Relaxed structures from a DFT study of the 180° domain wall on (21-30) in wurtzite Ga0.630Sc0.370N

They can include metastable forms and reference structures, such as a clean host or a free molecule. Learned potentials proposed many of the starting structures, and made any amorphous part.

The alloy with the wall at one place (Ga68N108Sc40), relaxed in r2SCAN+rVV10:
216
Lattice="10.3831 0 -0.0071 0 8.7651 -0.0063 -0.0201 3.1062 29.4017" pbc="T T T"
N 7.894 0.313 0.279
Ga 9.963 0.291 0.324
N 2.828 0.146 0.515
Sc 4.908 0.162 0.466
N 0.211 2.063 0.698
Ga 7.318 2.133 0.739
Sc 2.337 2.07 0.826
N 5.285 2.141 0.896
N 8.007 5.721 1.4
Ga 10.001 5.87 1.415
Ga 4.73 5.911 1.609
N 2.764 6.007 1.608
N 0.123 7.749 1.694
Sc 7.496 7.688 1.836
Ga 2.132 7.777 1.878
N 5.436 7.65 2.029
N 7.858 2.723 2.522
Sc 9.958 2.79 2.517
N 2.828 2.705 2.742
Ga 4.775 2.725 2.673
Ga 7.299 4.599 2.844
N 0.213 4.727 2.838
N 5.31 4.609 2.978
Sc 2.272 4.68 3.026
N 2.74 8.394 3.667
Ga 4.74 8.361 3.701
N 7.991 8.421 3.729
Sc 10.064 8.426 3.668
N 5.374 1.455 4.045
Ga 7.336 1.478 3.977
Ga 2.202 1.467 4.092
N 0.259 1.583 4.078
N 7.892 5.307 4.579
Sc 9.98 5.291 4.717
Ga 4.76 5.298 4.767
N 2.81 5.417 4.871
Ga 7.339 7.128 5.048
N 5.375 7.129 5.121
N 0.265 7.191 5.191
Ga 2.204 7.225 5.154
N 8.017 2.131 5.68
Ga 4.757 2.042 5.812
Ga 9.97 2.111 5.806
N 2.814 1.966 5.855
Sc 7.326 4.027 6.138
N 0.181 3.917 6.169
Sc 2.296 3.937 6.227
N 5.211 3.977 6.174
N 8.001 7.566 6.838
Ga 9.969 7.739 6.895
Ga 4.776 7.782 6.866
N 2.838 7.869 6.861
N 5.439 0.818 7.164
Sc 7.508 0.804 7.191
N 0.105 0.863 7.289
Ga 2.119 0.852 7.292
Ga 4.753 4.619 8.002
Sc 10.01 4.624 8.013
N 2.791 4.516 8.129
N 7.917 4.66 8.054
Ga 7.29 6.499 8.32
N 0.295 6.57 8.251
Sc 2.352 6.526 8.366
N 5.271 6.529 8.365
Sc 4.809 1.47 9.035
N 2.718 1.454 9.09
N 7.973 1.535 9.099
Ga 9.955 1.496 9.105
N 5.428 3.421 9.351
Ga 7.373 3.368 9.414
N 0.197 3.281 9.486
Ga 2.148 3.307 9.499
N 7.928 7.237 10.009
Sc 10.012 7.174 10.073
Ga 4.75 7.17 10.249
N 2.775 7.174 10.304
Ga 2.163 9.015 10.548
Ga 7.353 9.05 10.479
N 0.219 9.092 10.535
N 5.396 8.982 10.601
N 7.92 3.909 11.207
Ga 9.925 3.908 11.198
N 2.788 4.043 11.2
Sc 4.844 4.024 11.243
N 0.181 5.741 11.482
Sc 7.407 5.911 11.538
Ga 2.158 5.842 11.597
N 5.322 5.987 11.69
N 7.985 9.691 12.196
N 2.82 9.513 12.309
Ga 9.933 9.686 12.251
Ga 4.759 9.542 12.376
N 0.211 2.701 12.545
Ga 7.309 2.694 12.63
Sc 2.267 2.713 12.696
N 5.317 2.637 12.773
N 8.074 6.5 13.364
Sc 10.125 6.506 13.362
N 2.638 6.469 13.478
Ga 4.667 6.51 13.482
Ga 2.137 8.399 13.717
Sc 7.437 8.383 13.732
N 0.12 8.521 13.737
N 5.295 8.326 13.782
N 7.875 3.293 14.376
Sc 9.964 3.267 14.405
Ga 4.818 3.397 14.524
N 2.792 3.414 14.594
N 5.346 5.248 14.849
N 0.084 5.179 14.865
Ga 2.122 5.182 14.919
Sc 7.472 5.245 14.864
N 2.212 9.124 15.539
Ga 5.411 8.935 15.627
Ga 0.203 9.074 15.635
N 7.391 8.841 15.732
N 9.868 2.013 16.01
Ga 2.911 2.099 16.029
N 4.968 2.074 16.024
Sc 7.77 2.051 16.059
Ga 5.463 5.876 16.737
Sc 0.054 5.844 16.791
N 2.167 5.762 16.764
N 7.512 5.887 16.906
N 4.783 7.676 16.938
Sc 2.713 7.73 17
N 10.07 7.868 17.102
Ga 8.069 7.769 17.161
Sc 0.198 2.682 17.802
N 2.314 2.724 17.757
Ga 5.428 2.793 17.842
N 7.374 2.789 17.98
Ga 2.873 4.582 18.125
N 4.841 4.633 18.112
Ga 7.982 4.593 18.307
N 9.918 4.558 18.286
Sc 5.323 8.419 18.815
Ga 0.278 8.419 18.925
N 2.285 8.444 18.941
N 7.388 8.456 18.861
Ga 2.853 10.325 19.23
N 9.925 10.161 19.252
Ga 7.988 10.255 19.298
N 4.804 10.403 19.262
N 2.327 5.239 19.902
Ga 5.414 5.187 19.939
N 7.369 5.156 20.065
Sc 0.238 5.255 20.07
N 4.84 7.015 20.26
Ga 2.86 7.089 20.271
N 10.042 7.233 20.329
Sc 7.969 7.15 20.365
N 2.149 2.24 20.893
Ga 5.457 10.932 21.025
N 7.456 10.838 21.139
Sc 0.08 10.869 21.094
Ga 2.861 3.987 21.328
N 4.831 4.003 21.388
Ga 7.963 3.969 21.493
N 9.883 4.012 21.537
N 2.23 7.681 22.027
Ga 0.244 7.717 22.134
Sc 5.353 7.726 22.142
N 7.434 7.775 22.283
N 4.766 9.692 22.34
Sc 2.705 9.683 22.385
N 10.051 9.523 22.646
Ga 8.066 9.593 22.598
N 2.149 4.471 23.082
Ga 0.209 4.563 23.23
Ga 5.418 4.619 23.178
N 7.382 4.607 23.268
N 10.013 6.419 23.474
Sc 2.737 6.389 23.569
N 4.831 6.416 23.644
Ga 8.033 6.456 23.591
Sc 5.399 10.258 24.222
N 2.179 10.336 24.291
N 7.496 10.273 24.347
Ga 0.223 10.296 24.372
N 4.735 3.411 24.517
Ga 2.791 3.385 24.562
Ga 8.048 3.372 24.669
N 9.999 3.385 24.676
Sc 0.041 7.091 25.417
N 2.083 7.054 25.4
Ga 5.494 7.094 25.358
N 7.528 7.094 25.429
N 4.845 8.899 25.687
Sc 2.75 8.964 25.724
Ga 8.051 9.027 25.766
N 10.014 9.109 25.793
N 2.197 4.088 26.293
Ga 0.238 3.987 26.444
Sc 5.358 4.03 26.389
N 7.465 3.965 26.452
Ga 2.82 5.883 26.742
N 4.77 5.961 26.747
Ga 8.019 5.8 26.906
N 9.966 5.744 26.95
N 2.152 9.64 27.546
Ga 0.206 9.625 27.577
Sc 5.416 9.611 27.573
N 7.532 9.606 27.583
Ga 8.06 11.491 27.828
N 4.741 11.521 27.854
N 10.094 11.492 27.882
Sc 2.637 11.565 27.894
Ga 0.304 6.408 28.612
N 2.338 6.403 28.556
N 7.383 6.479 28.618
Sc 5.24 6.533 28.687
Ga 8.068 8.258 28.938
N 10.125 8.282 28.949
Sc 2.655 8.407 29.066
N 4.771 8.46 29.145

The alloy with the wall at one place (Ga68N108Sc40), relaxed in r2SCAN+rVV10:
216
Lattice="10.3831 0 0 0 8.7651 0 -0.0137 3.0338 29.3965" pbc="T T T"
Ga 4.788 0.325 0.347
N 2.808 0.382 0.254
Ga 9.936 0.214 0.41
N 7.96 0.135 0.506
Ga 2.125 2.134 0.725
N 0.104 2.005 0.752
N 5.362 2.131 0.774
Sc 7.467 2.076 0.837
N 2.844 5.815 1.454
Ga 4.838 5.878 1.488
Sc 9.942 5.952 1.589
N 7.853 5.929 1.719
N 5.325 7.763 1.696
Sc 2.278 7.809 1.77
Ga 7.309 7.77 1.891
N 0.211 7.886 1.872
N 2.757 2.73 2.498
Ga 4.74 2.797 2.507
Sc 10.047 2.729 2.623
N 7.978 2.846 2.697
N 0.324 4.628 2.946
Ga 2.242 4.612 2.868
N 5.339 4.628 2.904
Ga 7.316 4.628 3.046
Sc 4.875 8.439 3.63
Ga 9.941 8.469 3.628
N 7.938 8.552 3.607
N 2.799 8.428 3.687
Ga 2.208 1.506 3.967
N 5.396 1.672 3.955
N 0.271 1.427 4.086
Ga 7.342 1.614 4.052
Ga 4.736 5.241 4.684
N 2.738 5.289 4.681
N 8.031 5.12 4.796
Sc 10.108 5.23 4.812
N 5.475 7.001 4.976
Ga 2.134 7.179 5.03
Sc 7.53 7.11 5.081
N 0.099 7.272 5.113
N 2.823 2.226 5.652
Ga 4.781 2.229 5.709
N 7.892 2.124 5.873
Sc 9.967 2.073 5.914
Ga 2.219 3.997 6.125
N 5.377 4.049 6.112
Ga 7.339 3.987 6.205
N 0.283 3.962 6.33
N 2.825 7.704 6.758
Sc 4.894 7.694 6.821
N 7.903 7.782 7.042
Ga 9.912 7.76 6.967
N 5.361 0.933 7.051
Sc 2.248 0.883 7.173
Ga 7.328 0.891 7.27
N 0.159 0.772 7.427
N 2.845 4.475 7.89
Ga 4.789 4.588 7.901
N 7.989 4.626 7.978
Ga 9.947 4.604 8.011
N 0.147 6.444 8.26
Sc 2.232 6.414 8.25
N 5.357 6.397 8.386
Ga 7.326 6.456 8.398
Sc 4.878 1.529 8.969
N 2.811 1.581 9.014
N 7.913 1.503 9.083
Ga 9.91 1.508 9.118
Ga 2.13 3.369 9.342
N 5.493 3.447 9.267
N 0.141 3.369 9.444
Ga 7.402 3.396 9.391
Ga 4.754 7.078 10.126
N 2.77 7.055 10.153
N 7.909 7.099 10.164
Sc 9.971 7.117 10.151
N 5.4 8.881 10.382
Sc 2.213 9.03 10.485
Ga 7.348 8.955 10.475
N 0.104 9.101 10.566
N 2.749 4.047 11.057
Sc 4.815 4.08 11.098
N 7.94 3.994 11.219
Ga 9.93 3.954 11.257
Ga 2.147 5.811 11.504
N 0.151 5.759 11.597
Ga 7.361 5.87 11.569
N 5.389 5.981 11.561
N 2.906 9.638 12.268
Sc 4.997 9.559 12.315
N 7.831 9.627 12.314
Ga 9.894 9.683 12.297
N 0.141 2.706 12.646
Sc 2.289 2.749 12.625
N 5.3 2.788 12.607
Ga 7.318 2.771 12.628
Ga 0.237 6.432 13.417
N 2.262 6.381 13.369
N 7.544 6.456 13.442
Sc 5.405 6.484 13.562
Ga 8.06 8.273 13.808
N 10.09 8.327 13.76
Sc 2.692 8.36 13.835
N 4.779 8.367 14.004
Ga 0.265 3.294 14.505
N 7.407 3.412 14.466
Sc 5.287 3.311 14.608
N 2.345 3.22 14.654
N 10.078 5.146 14.781
Ga 8.086 5.186 14.818
Sc 2.731 5.198 15.008
N 4.798 5.23 15.093
N 7.404 8.831 15.54
Ga 0.23 9.028 15.557
Ga 5.453 8.882 15.721
N 2.164 9.046 15.719
N 10.003 2.089 15.85
Sc 7.936 2.053 15.932
Ga 2.897 2.032 16.094
N 4.89 1.942 16.166
Sc 0.08 5.845 16.74
N 7.536 5.791 16.676
Ga 5.518 5.806 16.794
N 2.142 5.802 16.908
Ga 8.034 7.708 16.991
N 9.987 7.845 16.956
N 4.939 7.644 17.162
Sc 2.831 7.735 17.166
Sc 0.241 2.692 17.792
N 2.334 2.692 17.845
Ga 5.454 2.675 17.894
N 7.425 2.717 17.861
Ga 2.871 4.533 18.208
Ga 8.031 4.546 18.165
N 4.848 4.554 18.171
N 9.966 4.569 18.283
N 7.489 8.416 18.733
Sc 0.146 8.352 18.914
Ga 5.519 8.361 18.87
N 2.235 8.432 19.012
Ga 8.034 10.229 19.238
Ga 2.884 10.25 19.281
N 4.852 10.171 19.279
N 9.97 10.286 19.348
Ga 5.453 5.136 19.932
N 7.373 5.113 19.872
Ga 0.274 5.147 20.01
N 2.245 5.101 19.976
N 9.944 6.935 20.299
N 5.089 7.089 20.348
Sc 7.843 7.065 20.308
Sc 2.929 7.04 20.374
N 7.394 10.682 21.009
Ga 5.458 10.773 21.036
N 2.234 10.883 21.013
Ga 0.281 10.888 21.055
N 4.826 3.865 21.289
Ga 2.845 3.913 21.393
Sc 8.042 3.877 21.384
N 10.127 3.956 21.479
Sc 0.125 7.644 22.147
N 2.201 7.618 22.197
Ga 5.529 7.749 22.189
N 7.507 7.723 22.3
N 10.023 9.656 22.418
Sc 2.829 9.565 22.524
N 4.915 9.592 22.517
Ga 8.049 9.602 22.477
Sc 5.345 4.554 23.191
N 7.418 4.606 23.212
N 2.312 4.531 23.251
Ga 0.304 4.553 23.263
N 4.777 6.519 23.485
Ga 2.832 6.436 23.578
Ga 8.062 6.384 23.638
N 10.025 6.336 23.672
N 7.458 10.327 24.202
Sc 0.189 10.221 24.326
Ga 5.48 10.248 24.306
N 2.267 10.212 24.406
Ga 8.037 3.396 24.611
Ga 2.858 3.269 24.707
N 4.803 3.265 24.748
N 9.991 3.405 24.683
N 7.392 6.942 25.363
Ga 0.295 7.022 25.364
Sc 5.328 7.026 25.412
N 2.306 7.116 25.353
N 10.024 8.814 25.744
Sc 7.954 8.898 25.681
Ga 2.889 8.977 25.771
N 4.879 9.039 25.757
N 7.388 3.995 26.332
N 2.192 3.791 26.454
Ga 0.236 3.91 26.459
Ga 5.45 3.91 26.47
Ga 8.077 5.761 26.724
N 10.076 5.757 26.724
Sc 2.719 5.753 26.911
N 4.794 5.693 26.952
N 7.362 9.571 27.51
N 2.377 9.522 27.617
Sc 0.236 9.556 27.604
Ga 5.422 9.589 27.554
Ga 2.887 11.406 27.844
N 4.917 11.436 27.901
Sc 7.906 11.485 27.89
N 10.01 11.511 27.892
N 7.548 6.306 28.526
Ga 5.489 6.348 28.617
Sc 0.005 6.451 28.656
N 2.146 6.529 28.731
Ga 2.927 8.244 29.002
N 5.013 8.242 28.989
Sc 7.713 8.316 29.074
N 9.817 8.374 29.053

The alloy with the wall at one place (Ga68N108Sc40), relaxed in r2SCAN+rVV10:
216
Lattice="10.3831 0 0 0 8.7651 0 -0.0137 3.0338 29.3965" pbc="T T T"
Ga 4.788 0.324 0.349
N 2.808 0.381 0.256
Ga 9.939 0.214 0.413
N 7.962 0.134 0.508
Ga 2.126 2.134 0.728
N 0.105 2.005 0.754
N 5.362 2.13 0.776
Sc 7.467 2.075 0.838
N 2.843 5.815 1.458
Ga 4.838 5.878 1.491
Sc 9.943 5.952 1.591
N 7.853 5.929 1.72
N 5.325 7.762 1.698
Sc 2.279 7.809 1.776
Ga 7.309 7.77 1.893
N 0.212 7.886 1.876
N 2.756 2.729 2.502
Ga 4.739 2.797 2.509
Sc 10.046 2.728 2.625
N 7.978 2.845 2.696
N 0.324 4.628 2.948
Ga 2.241 4.611 2.874
N 5.337 4.628 2.907
Ga 7.315 4.628 3.046
Sc 4.874 8.439 3.633
Ga 9.94 8.468 3.632
N 7.936 8.551 3.608
N 2.798 8.428 3.695
Ga 2.206 1.506 3.972
N 5.395 1.673 3.957
N 0.269 1.426 4.089
Ga 7.34 1.613 4.052
Ga 4.733 5.239 4.688
N 2.735 5.288 4.69
N 8.029 5.119 4.794
Sc 10.106 5.229 4.814
N 5.471 6.999 4.978
Ga 2.131 7.178 5.04
Sc 7.527 7.109 5.081
N 0.097 7.272 5.118
N 2.82 2.227 5.659
Ga 4.777 2.228 5.711
N 7.889 2.124 5.872
Sc 9.964 2.072 5.918
Ga 2.216 3.997 6.139
N 5.371 4.048 6.118
Ga 7.335 3.987 6.202
N 0.28 3.962 6.332
N 2.816 7.703 6.771
Sc 4.886 7.692 6.822
N 5.357 0.93 7.049
N 7.901 7.781 7.039
Ga 9.91 7.759 6.974
Sc 2.243 0.884 7.18
Ga 7.325 0.889 7.265
N 0.154 0.773 7.433
N 2.839 4.473 7.911
Ga 4.782 4.587 7.909
N 7.981 4.627 7.969
Ga 9.942 4.603 8.01
N 0.147 6.441 8.267
Sc 2.232 6.412 8.272
N 5.347 6.399 8.389
Ga 7.323 6.457 8.396
Sc 4.881 1.524 8.967
N 2.815 1.581 9.021
N 7.895 1.503 9.08
Ga 9.895 1.503 9.127
N 5.476 3.448 9.281
N 0.14 3.367 9.439
Ga 2.126 3.366 9.371
Ga 7.39 3.403 9.383
Ga 4.742 7.068 10.132
N 2.745 7.042 10.191
N 7.918 7.102 10.15
Sc 9.982 7.11 10.16
N 5.379 8.877 10.395
Ga 7.332 8.947 10.466
Sc 2.193 9.037 10.482
N 0.09 9.099 10.569
N 2.695 4.013 11.125
Sc 4.78 4.06 11.114
N 7.956 4.005 11.178
Ga 9.933 3.953 11.238
N 5.432 5.955 11.541
Ga 2.122 5.813 11.592
Ga 7.355 5.866 11.555
N 0.154 5.771 11.665
N 2.846 9.644 12.3
Sc 4.905 9.598 12.298
N 7.832 9.606 12.301
Ga 9.841 9.613 12.336
N 5.393 2.798 12.602
Ga 7.336 2.77 12.577
N 0.035 2.686 12.67
Sc 2.167 2.741 12.711
N 2.778 6.372 13.35
N 7.91 6.478 13.37
Ga 9.911 6.452 13.402
Sc 4.84 6.457 13.454
N 0.076 8.331 13.696
Sc 2.216 8.333 13.726
Ga 7.334 8.316 13.728
N 5.293 8.394 13.911
N 7.784 3.424 14.365
Ga 9.817 3.366 14.38
N 2.902 3.228 14.589
Sc 4.996 3.287 14.577
N 0.076 5.15 14.749
Ga 7.371 5.263 14.825
Sc 2.207 5.111 14.893
N 5.384 5.254 15.039
Ga 0.207 9.069 15.54
N 7.454 8.828 15.585
N 2.212 9.059 15.667
Ga 5.49 8.864 15.777
N 9.947 2.093 15.853
Sc 7.85 2.048 15.967
Ga 2.977 2.006 16.086
N 5.01 1.926 16.194
N 7.62 5.819 16.737
Sc 10.355 5.841 16.725
N 2.112 5.768 16.855
Ga 5.549 5.829 16.863
Ga 8.092 7.734 17.008
N 10.042 7.872 16.955
Sc 2.794 7.702 17.115
N 4.912 7.635 17.171
Sc 0.253 2.686 17.754
N 2.359 2.682 17.807
Ga 5.476 2.685 17.926
N 7.434 2.735 17.903
Ga 2.861 4.537 18.167
Ga 8.062 4.54 18.204
N 4.846 4.559 18.174
N 9.989 4.549 18.298
N 7.49 8.428 18.737
Sc 0.173 8.358 18.916
Ga 5.518 8.368 18.876
N 2.256 8.425 18.983
Ga 2.89 10.246 19.263
N 4.857 10.174 19.29
Ga 8.054 10.231 19.253
N 9.989 10.29 19.339
Ga 5.455 5.14 19.942
N 7.375 5.121 19.892
Ga 0.292 5.145 20.009
N 2.26 5.099 19.956
N 9.954 6.934 20.294
N 5.094 7.093 20.349
Sc 7.855 7.073 20.31
Sc 2.936 7.04 20.358
N 7.403 10.685 21.021
Ga 5.466 10.773 21.044
Ga 0.29 10.891 21.047
N 2.243 10.881 20.997
N 4.833 3.865 21.292
Ga 2.853 3.912 21.38
Sc 8.053 3.88 21.394
N 10.139 3.957 21.48
Sc 0.133 7.642 22.145
N 2.21 7.617 22.186
Ga 5.535 7.751 22.191
N 7.514 7.724 22.303
N 10.034 9.656 22.415
Sc 2.833 9.567 22.517
N 4.92 9.593 22.521
Ga 8.059 9.602 22.484
N 2.32 4.53 23.245
Sc 5.349 4.555 23.195
N 7.422 4.607 23.219
Ga 0.313 4.553 23.264
N 4.783 6.519 23.485
Ga 2.838 6.437 23.572
Ga 8.068 6.385 23.641
N 10.032 6.336 23.672
N 7.464 10.327 24.208
Sc 0.195 10.221 24.325
Ga 5.486 10.247 24.309
N 2.272 10.212 24.401
Ga 8.042 3.396 24.616
Ga 2.863 3.268 24.705
N 9.997 3.405 24.684
N 4.808 3.264 24.75
N 2.311 7.115 25.349
N 7.396 6.942 25.364
Ga 0.3 7.021 25.364
Sc 5.332 7.027 25.413
N 10.029 8.814 25.744
Sc 7.959 8.898 25.685
Ga 2.893 8.977 25.77
N 4.882 9.038 25.76
N 7.392 3.995 26.335
N 2.196 3.791 26.453
Ga 0.24 3.91 26.46
Ga 5.454 3.91 26.473
Ga 8.08 5.762 26.726
N 10.08 5.758 26.724
Sc 2.722 5.754 26.911
N 4.797 5.694 26.953
N 7.364 9.57 27.512
N 2.38 9.522 27.617
Sc 0.24 9.556 27.605
Ga 5.424 9.589 27.556
Ga 2.889 11.406 27.845
N 4.919 11.436 27.903
Sc 7.91 11.484 27.892
N 10.014 11.511 27.894
N 7.55 6.305 28.527
Ga 5.49 6.349 28.619
Sc 0.008 6.451 28.658
N 2.149 6.528 28.732
Ga 2.928 8.244 29.005
N 5.014 8.242 28.992
Sc 7.715 8.315 29.076
N 9.82 8.374 29.055

The alloy with the wall at one place (Ga68N108Sc40), relaxed in r2SCAN+rVV10:
216
Lattice="10.3831 0 0 0 8.7651 0 -0.0137 3.0338 29.3965" pbc="T T T"
Ga 4.787 0.325 0.349
N 2.807 0.382 0.256
Ga 9.937 0.214 0.413
N 7.96 0.135 0.508
Ga 2.126 2.135 0.728
N 0.105 2.005 0.755
N 5.36 2.131 0.776
Sc 7.465 2.076 0.838
N 2.844 5.815 1.459
Ga 4.838 5.878 1.492
Sc 9.941 5.952 1.593
N 7.852 5.93 1.722
N 5.325 7.763 1.697
Sc 2.279 7.809 1.774
Ga 7.308 7.771 1.893
N 0.213 7.886 1.873
N 2.758 2.729 2.503
Ga 4.74 2.796 2.51
Sc 10.046 2.728 2.625
N 7.978 2.845 2.697
N 0.325 4.627 2.947
Ga 2.243 4.611 2.874
N 5.338 4.627 2.908
Ga 7.316 4.627 3.048
Sc 4.875 8.438 3.633
Ga 9.942 8.468 3.63
N 7.939 8.551 3.608
N 2.8 8.427 3.692
Ga 2.208 1.505 3.972
N 5.396 1.672 3.958
N 0.272 1.425 4.086
Ga 7.342 1.612 4.052
Ga 4.736 5.238 4.69
N 2.738 5.286 4.689
N 8.031 5.117 4.796
Sc 10.109 5.228 4.812
N 5.474 6.998 4.976
Ga 2.135 7.177 5.037
Sc 7.53 7.107 5.079
N 0.101 7.27 5.113
N 2.824 2.224 5.659
Ga 4.781 2.227 5.713
N 7.893 2.123 5.871
Sc 9.968 2.07 5.913
Ga 2.221 3.994 6.136
N 5.375 4.047 6.122
Ga 7.338 3.984 6.204
N 0.285 3.959 6.327
N 2.823 7.702 6.766
Sc 4.892 7.691 6.821
N 7.905 7.779 7.036
Ga 9.914 7.757 6.967
N 5.361 0.929 7.053
Sc 2.25 0.882 7.181
Ga 7.33 0.887 7.265
N 0.161 0.77 7.424
N 2.846 4.47 7.907
Ga 4.789 4.585 7.915
N 7.985 4.622 7.972
Ga 9.946 4.599 8.004
N 0.152 6.437 8.256
Sc 2.237 6.409 8.262
N 5.355 6.399 8.389
Ga 7.331 6.455 8.395
Sc 4.887 1.522 8.973
N 2.821 1.578 9.026
N 7.904 1.499 9.078
Ga 9.906 1.499 9.116
N 5.48 3.445 9.292
N 0.148 3.364 9.43
Ga 2.138 3.367 9.367
Ga 7.396 3.396 9.388
Ga 4.749 7.067 10.131
N 7.925 7.1 10.149
Sc 9.991 7.106 10.148
N 2.755 7.038 10.177
N 5.381 8.879 10.41
Ga 7.337 8.946 10.469
Sc 2.217 9.027 10.489
N 0.11 9.092 10.551
N 2.725 4.021 11.115
Sc 4.811 4.05 11.137
Ga 9.93 3.948 11.223
N 7.951 3.997 11.189
N 5.437 5.958 11.542
N 0.169 5.761 11.645
Ga 2.142 5.818 11.584
Ga 7.36 5.865 11.553
N 2.873 9.627 12.316
Sc 4.935 9.591 12.325
N 7.835 9.599 12.296
Ga 9.839 9.61 12.299
N 0.047 2.678 12.633
Ga 7.356 2.764 12.616
Sc 2.161 2.732 12.664
N 5.404 2.797 12.658
N 2.816 6.407 13.329
Ga 9.899 6.43 13.369
N 7.902 6.462 13.369
Sc 4.881 6.461 13.461
N 0.09 8.312 13.656
Sc 2.199 8.34 13.752
Ga 7.34 8.321 13.768
N 5.389 8.394 13.961
N 7.907 3.398 14.392
Ga 9.889 3.35 14.38
N 2.798 3.221 14.583
Sc 4.871 3.256 14.62
N 0.09 5.167 14.729
Ga 7.386 5.223 14.819
Sc 2.2 5.147 14.856
N 5.39 5.209 15.023
Ga 9.961 8.989 15.409
N 7.997 8.863 15.47
N 2.781 9.037 15.618
Ga 4.788 8.97 15.704
N 0.056 2.077 15.777
Ga 2.132 2.045 15.946
Sc 7.545 2.039 15.971
N 5.454 1.951 16.116
Sc -0.004 5.835 16.717
N 7.6 5.833 16.727
N 2.119 5.732 16.829
Ga 5.523 5.842 16.832
Ga 8.077 7.718 17.02
N 10.132 7.856 16.98
N 4.878 7.631 17.166
Sc 2.737 7.673 17.158
Sc 0.13 2.693 17.825
N 2.248 2.673 17.81
Ga 5.508 2.694 17.904
N 7.527 2.76 17.935
Ga 2.84 4.503 18.146
N 4.839 4.547 18.151
Ga 8.061 4.587 18.216
N 9.982 4.595 18.317
N 7.477 8.439 18.716
Ga 5.501 8.377 18.838
Sc 0.166 8.349 18.944
N 2.245 8.427 19.017
N 4.847 10.192 19.248
Ga 2.868 10.256 19.232
Ga 8.046 10.227 19.282
N 9.971 10.265 19.396
N 2.263 5.106 19.945
Ga 5.438 5.146 19.927
N 7.357 5.139 19.9
Ga 0.294 5.163 20.027
N 9.927 6.936 20.323
N 5.099 7.108 20.339
Sc 7.829 7.089 20.318
Sc 2.943 7.042 20.373
N 7.382 10.688 21.033
Ga 5.446 10.779 21.028
N 2.245 10.887 20.991
Ga 0.294 10.894 21.076
N 4.825 3.873 21.283
Ga 2.846 3.918 21.375
Sc 8.046 3.887 21.391
N 10.134 3.963 21.487
N 2.201 7.62 22.194
Sc 0.123 7.65 22.16
Ga 5.526 7.759 22.19
N 7.504 7.733 22.312
N 10.025 9.664 22.438
Sc 2.823 9.572 22.514
N 4.909 9.6 22.513
Ga 8.049 9.61 22.496
N 2.315 4.534 23.244
Sc 5.342 4.558 23.188
N 7.417 4.609 23.217
Ga 0.306 4.558 23.27
N 4.777 6.523 23.481
Ga 2.831 6.44 23.576
Ga 8.06 6.388 23.644
N 10.024 6.339 23.681
N 7.453 10.333 24.216
Sc 0.194 10.227 24.341
Ga 5.476 10.253 24.306
N 2.271 10.216 24.403
Ga 8.036 3.4 24.618
Ga 2.859 3.273 24.705
N 4.803 3.271 24.748
N 9.99 3.411 24.689
N 7.39 6.944 25.368
Ga 0.295 7.024 25.371
Sc 5.326 7.029 25.412
N 2.307 7.118 25.354
Sc 7.953 8.9 25.688
N 10.024 8.816 25.752
Ga 2.889 8.98 25.771
N 4.878 9.041 25.757
N 7.387 3.999 26.337
N 2.192 3.793 26.453
Ga 0.236 3.913 26.464
Ga 5.45 3.914 26.472
Ga 8.076 5.764 26.729
N 10.075 5.76 26.73
Sc 2.719 5.756 26.913
N 4.793 5.697 26.953
N 7.36 9.572 27.515
N 2.378 9.524 27.618
Sc 0.237 9.557 27.611
Ga 5.421 9.59 27.555
Ga 2.886 11.408 27.845
N 4.916 11.438 27.902
Sc 7.906 11.486 27.893
N 10.011 11.512 27.895
N 7.546 6.308 28.53
Ga 5.488 6.35 28.62
Sc 0.007 6.453 28.662
N 2.147 6.53 28.735
Ga 2.928 8.246 29.006
N 5.012 8.244 28.992
Sc 7.712 8.317 29.079
N 9.817 8.375 29.058
